Relaxed structures from a DFT study of SiClI3 adsorbed on Ni-terminated δ-Ni2Si(100) (axes b < a < c)

They can include metastable forms and reference structures, such as a clean host or a free molecule. Learned potentials proposed many of the starting structures, and made any amorphous part.

A slab (ClI3Ni48Si25), relaxed in rev-vdW-DF2 with the first 32 atoms held:
77
Lattice="10.2355 0 0 -0.551 10.2207 0 0 0 25" pbc="T T F"
Ni 0.311 1.679 6
Ni 7.85 4.234 6
Ni 5.154 6.789 6
Ni 2.457 9.344 6
Ni 4.737 0.949 6.646
Ni 2.041 3.504 6.646
Ni 9.58 6.059 6.646
Ni 6.883 8.614 6.646
Si 9.008 0.055 6.872
Si 6.311 2.61 6.872
Si 3.615 5.165 6.872
Si 0.918 7.72 6.872
Si 2.542 1.332 7.232
Si -0.155 3.887 7.232
Si 7.384 6.443 7.232
Si 4.687 8.998 7.232
Ni 8.507 2.226 7.459
Ni 5.81 4.782 7.459
Ni 3.114 7.337 7.459
Ni 0.417 9.892 7.459
Ni 6.777 0.401 8.104
Ni 4.081 2.956 8.104
Ni 1.384 5.511 8.104
Ni 8.923 8.067 8.104
Ni 0.762 2.154 8.508
Ni 8.3 4.709 8.508
Ni 5.604 7.264 8.508
Ni 2.907 9.819 8.508
Ni 9.268 0.329 9.154
Ni 6.571 2.884 9.154
Ni 3.874 5.439 9.154
Ni 1.178 7.994 9.154
Si 4.995 1.221 9.344
Si 2.306 3.773 9.329
Si 9.839 6.333 9.307
Si 7.137 8.893 9.329
Si 8.733 2.464 9.789
Si 6.035 5.021 9.789
Si 3.337 7.57 9.79
Si 0.638 10.128 9.79
Ni 2.774 1.576 9.925
Ni 0.083 4.135 9.898
Ni 7.619 6.693 9.898
Ni 4.918 9.243 9.925
Ni 7.191 0.851 10.536
Ni 4.508 3.394 10.536
Ni 1.803 5.931 10.581
Ni 9.319 8.508 10.581
Ni 0.346 1.723 11.05
Ni 7.884 4.27 11.039
Ni 5.196 6.826 11.05
Ni 2.492 9.381 11.04
Ni 9.563 6.042 11.528
Ni 4.712 0.922 11.573
Ni 2.015 3.485 11.557
Ni 6.865 8.588 11.557
Ni 8.48 2.199 12.241
Si -0.174 3.885 12.208
Ni 5.785 4.753 12.241
Si 3.544 5.089 12.233
Si 7.383 6.423 12.208
Ni 3.099 7.312 12.22
Si 0.858 7.657 12.164
Ni 0.393 9.876 12.22
Si 8.385 10.201 12.232
Si 2.526 1.321 12.256
Si 6.24 2.535 12.257
Si 4.677 8.981 12.256
Ni 6.741 0.362 12.892
Ni 4.043 2.918 12.892
Ni 1.335 5.49 12.972
Ni 8.904 8.017 12.972
I 7.851 4.236 15.28
I 1.527 5.409 15.469
I 8.812 8.205 15.469
Si 9.402 5.872 16.284
Cl 9.412 5.884 18.352

A slab (ClI3Ni48Si25), relaxed in rev-vdW-DF2 with the first 32 atoms held:
77
Lattice="10.2355 0 0 -0.551 10.2207 0 0 0 25" pbc="T T F"
Ni 0.311 1.679 6
Ni 7.85 4.234 6
Ni 5.154 6.789 6
Ni 2.457 9.344 6
Ni 4.737 0.949 6.646
Ni 2.041 3.504 6.646
Ni 9.58 6.059 6.646
Ni 6.883 8.614 6.646
Si 9.008 0.055 6.872
Si 6.311 2.61 6.872
Si 3.615 5.165 6.872
Si 0.918 7.72 6.872
Si 2.542 1.332 7.232
Si -0.155 3.887 7.232
Si 7.384 6.443 7.232
Si 4.687 8.998 7.232
Ni 8.507 2.226 7.459
Ni 5.81 4.782 7.459
Ni 3.114 7.337 7.459
Ni 0.417 9.892 7.459
Ni 6.777 0.401 8.104
Ni 4.081 2.956 8.104
Ni 1.384 5.511 8.104
Ni 8.923 8.067 8.104
Ni 0.762 2.154 8.508
Ni 8.3 4.709 8.508
Ni 5.604 7.264 8.508
Ni 2.907 9.819 8.508
Ni 9.268 0.329 9.154
Ni 6.571 2.884 9.154
Ni 3.874 5.439 9.154
Ni 1.178 7.994 9.154
Si 5.007 1.219 9.316
Si 2.296 3.782 9.303
Si 9.837 6.337 9.338
Si 7.145 8.89 9.35
Si 6.05 5.032 9.73
Si 8.722 2.472 9.802
Si 3.341 7.571 9.785
Si 0.648 10.139 9.789
Ni 2.8 1.601 9.889
Ni 0.065 4.129 9.914
Ni 7.623 6.692 9.92
Ni 4.922 9.236 9.922
Ni 7.206 0.825 10.537
Ni 9.335 8.512 10.531
Ni 1.768 5.947 10.567
Ni 4.583 3.45 10.66
Ni 5.207 6.75 11.037
Ni 2.495 9.39 11.045
Ni 0.335 1.71 11.055
Ni 7.771 4.273 11.09
Ni 4.724 0.934 11.533
Ni 2.012 3.473 11.518
Ni 9.56 6 11.568
Ni 6.848 8.584 11.581
Si 3.555 5.079 12.104
Si 2.503 1.294 12.172
Ni 8.47 2.2 12.227
Si 6.23 2.569 12.243
Si -0.164 3.859 12.245
Si 7.379 6.421 12.226
Ni 3.101 7.309 12.176
Si 0.848 7.634 12.209
Ni 0.379 9.847 12.228
Si 4.668 8.981 12.253
Si 8.379 10.199 12.305
Ni 5.77 4.796 12.613
Ni 6.722 0.375 12.89
Ni 8.891 8.011 12.884
Ni 3.988 2.868 12.98
Ni 1.384 5.462 12.968
I 5.874 5.751 15.024
I 3.812 2.299 15.431
I 1.585 5.738 15.465
Si 3.823 4.713 16.184
Cl 3.96 4.899 18.246

A slab (ClI3Ni48Si25), relaxed in rev-vdW-DF2 with the first 32 atoms held:
77
Lattice="10.2355 0 0 -0.551 10.2207 0 0 0 25" pbc="T T F"
Ni 0.311 1.679 6
Ni 7.85 4.234 6
Ni 5.154 6.789 6
Ni 2.457 9.344 6
Ni 4.737 0.949 6.646
Ni 2.041 3.504 6.646
Ni 9.58 6.059 6.646
Ni 6.883 8.614 6.646
Si 9.008 0.055 6.872
Si 6.311 2.61 6.872
Si 3.615 5.165 6.872
Si 0.918 7.72 6.872
Si 2.542 1.332 7.232
Si -0.155 3.887 7.232
Si 7.384 6.443 7.232
Si 4.687 8.998 7.232
Ni 8.507 2.226 7.459
Ni 5.81 4.782 7.459
Ni 3.114 7.337 7.459
Ni 0.417 9.892 7.459
Ni 6.777 0.401 8.104
Ni 4.081 2.956 8.104
Ni 1.384 5.511 8.104
Ni 8.923 8.067 8.104
Ni 0.762 2.154 8.508
Ni 8.3 4.709 8.508
Ni 5.604 7.264 8.508
Ni 2.907 9.819 8.508
Ni 9.268 0.329 9.154
Ni 6.571 2.884 9.154
Ni 3.874 5.439 9.154
Ni 1.178 7.994 9.154
Si 2.305 3.773 9.329
Si 9.839 6.333 9.314
Si 7.137 8.892 9.328
Si 4.996 1.222 9.35
Si 8.731 2.466 9.789
Si 6.037 5.018 9.79
Si 3.337 7.571 9.786
Si 0.639 10.128 9.786
Ni 2.775 1.578 9.926
Ni 0.081 4.132 9.904
Ni 7.616 6.691 9.904
Ni 4.92 9.245 9.926
Ni 7.189 0.851 10.536
Ni 4.508 3.392 10.537
Ni 1.796 5.932 10.578
Ni 9.321 8.502 10.579
Ni 0.345 1.722 11.046
Ni 5.195 6.827 11.045
Ni 2.5 9.389 11.031
Ni 7.885 4.272 11.051
Ni 9.554 6.033 11.535
Ni 4.718 0.928 11.585
Ni 2.015 3.486 11.556
Ni 6.867 8.589 11.556
Ni 8.477 2.202 12.232
Si -0.172 3.877 12.221
Ni 5.785 4.751 12.231
Si 3.551 5.097 12.212
Si 7.374 6.425 12.22
Ni 3.094 7.318 12.208
Si 0.849 7.648 12.159
Ni 0.4 9.872 12.209
Si 8.394 10.21 12.21
Si 2.525 1.324 12.253
Si 6.24 2.535 12.306
Si 4.68 8.981 12.253
Ni 6.749 0.353 12.896
Ni 4.034 2.924 12.896
Ni 1.348 5.48 12.967
Ni 8.892 8.03 12.966
I 1.439 5.304 15.47
I 8.71 8.112 15.469
I 2.396 9.281 15.543
Si 0.796 7.595 16.323
Cl 0.718 7.512 18.383

A slab (ClI3Ni48Si25), relaxed in rev-vdW-DF2 with the first 32 atoms held:
77
Lattice="10.2355 0 0 -0.551 10.2207 0 0 0 25" pbc="T T F"
Ni 0.311 1.679 6
Ni 7.85 4.234 6
Ni 5.154 6.789 6
Ni 2.457 9.344 6
Ni 4.737 0.949 6.646
Ni 2.041 3.504 6.646
Ni 9.58 6.059 6.646
Ni 6.883 8.614 6.646
Si 9.008 0.055 6.872
Si 6.311 2.61 6.872
Si 3.615 5.165 6.872
Si 0.918 7.72 6.872
Si 2.542 1.332 7.232
Si -0.155 3.887 7.232
Si 7.384 6.443 7.232
Si 4.687 8.998 7.232
Ni 8.507 2.226 7.459
Ni 5.81 4.782 7.459
Ni 3.114 7.337 7.459
Ni 0.417 9.892 7.459
Ni 6.777 0.401 8.104
Ni 4.081 2.956 8.104
Ni 1.384 5.511 8.104
Ni 8.923 8.067 8.104
Ni 0.762 2.154 8.508
Ni 8.3 4.709 8.508
Ni 5.604 7.264 8.508
Ni 2.907 9.819 8.508
Ni 9.268 0.329 9.154
Ni 6.571 2.884 9.154
Ni 3.874 5.439 9.154
Ni 1.178 7.994 9.154
Si 2.31 3.774 9.325
Si 9.835 6.336 9.3
Si 7.139 8.893 9.337
Si 4.999 1.224 9.351
Si 3.352 7.586 9.738
Si 8.737 2.472 9.79
Si 6.027 5.025 9.799
Si 0.644 10.127 9.784
Ni 2.776 1.571 9.925
Ni 0.101 4.153 9.891
Ni 7.606 6.686 9.91
Ni 4.926 9.248 9.921
Ni 7.19 0.846 10.533
Ni 4.507 3.382 10.536
Ni 9.306 8.503 10.567
Ni 1.884 5.995 10.653
Ni 0.348 1.724 11.043
Ni 2.509 9.314 11.035
Ni 7.877 4.265 11.055
Ni 5.089 6.829 11.079
Ni 2.022 3.486 11.546
Ni 9.551 6.026 11.514
Ni 4.703 0.919 11.582
Ni 6.865 8.559 11.567
Si 0.86 7.64 12.08
Ni 8.47 2.181 12.226
Si -0.19 3.851 12.182
Ni 5.773 4.754 12.222
Si 3.533 5.115 12.238
Si 7.371 6.413 12.237
Si 4.684 8.978 12.228
Ni 0.404 9.866 12.178
Si 8.389 10.188 12.227
Si 2.523 1.316 12.258
Si 6.234 2.533 12.303
Ni 3.08 7.345 12.576
Ni 6.745 0.347 12.887
Ni 4.029 2.93 12.892
Ni 1.292 5.437 12.98
Ni 8.919 8.011 12.96
I 3.175 8.166 15.023
Cl 1.094 5.104 15.228
I 9.118 8.101 15.463
Si 1.127 7.042 16.118
I 1.276 6.78 18.577

A slab (ClI3Ni48Si25), relaxed in rev-vdW-DF2 with the first 32 atoms held:
77
Lattice="10.2355 0 0 -0.551 10.2207 0 0 0 25" pbc="T T F"
Ni 0.311 1.679 6
Ni 7.85 4.234 6
Ni 5.154 6.789 6
Ni 2.457 9.344 6
Ni 4.737 0.949 6.646
Ni 2.041 3.504 6.646
Ni 9.58 6.059 6.646
Ni 6.883 8.614 6.646
Si 9.008 0.055 6.872
Si 6.311 2.61 6.872
Si 3.615 5.165 6.872
Si 0.918 7.72 6.872
Si 2.542 1.332 7.232
Si -0.155 3.887 7.232
Si 7.384 6.443 7.232
Si 4.687 8.998 7.232
Ni 8.507 2.226 7.459
Ni 5.81 4.782 7.459
Ni 3.114 7.337 7.459
Ni 0.417 9.892 7.459
Ni 6.777 0.401 8.104
Ni 4.081 2.956 8.104
Ni 1.384 5.511 8.104
Ni 8.923 8.067 8.104
Ni 0.762 2.154 8.508
Ni 8.3 4.709 8.508
Ni 5.604 7.264 8.508
Ni 2.907 9.819 8.508
Ni 9.268 0.329 9.154
Ni 6.571 2.884 9.154
Ni 3.874 5.439 9.154
Ni 1.178 7.994 9.154
Si 4.987 1.219 9.33
Si 2.297 3.77 9.329
Si 9.836 6.322 9.315
Si 7.132 8.883 9.293
Si 8.759 2.488 9.752
Si 6.051 5.04 9.777
Si 3.36 7.602 9.754
Si 0.664 10.15 9.76
Ni 2.778 1.578 9.938
Ni 0.093 4.148 9.929
Ni 7.623 6.707 9.935
Ni 4.938 9.255 9.94
Ni 4.494 3.4 10.507
Ni 7.195 0.916 10.582
Ni 1.871 5.976 10.562
Ni 9.385 8.52 10.571
Ni 0.321 1.689 11.052
Ni 7.901 4.21 11.05
Ni 5.12 6.835 11.067
Ni 2.429 9.322 11.071
Ni 4.716 0.906 11.575
Ni 1.995 3.474 11.562
Ni 9.566 6.04 11.556
Ni 6.859 8.593 11.552
Si 9.014 0.067 11.834
Si 0.886 7.656 12.003
Si 6.246 2.564 12.063
Si 3.548 5.098 12.103
Ni 5.78 4.761 12.194
Si 7.393 6.362 12.24
Si 2.518 1.305 12.276
Si -0.171 3.874 12.27
Si 4.603 8.991 12.252
Ni 8.495 2.204 12.471
Ni 3.09 7.321 12.505
Ni 0.391 9.863 12.467
Ni 4.052 2.934 12.841
Ni 6.782 0.29 13.011
Ni 1.347 5.489 12.955
Ni 8.838 8.045 13
Si 6.949 8.656 13.946
I 7.669 1.783 14.886
I 2.643 6.457 14.907
I -0.191 9.243 14.902
Cl 6.176 7.798 15.657
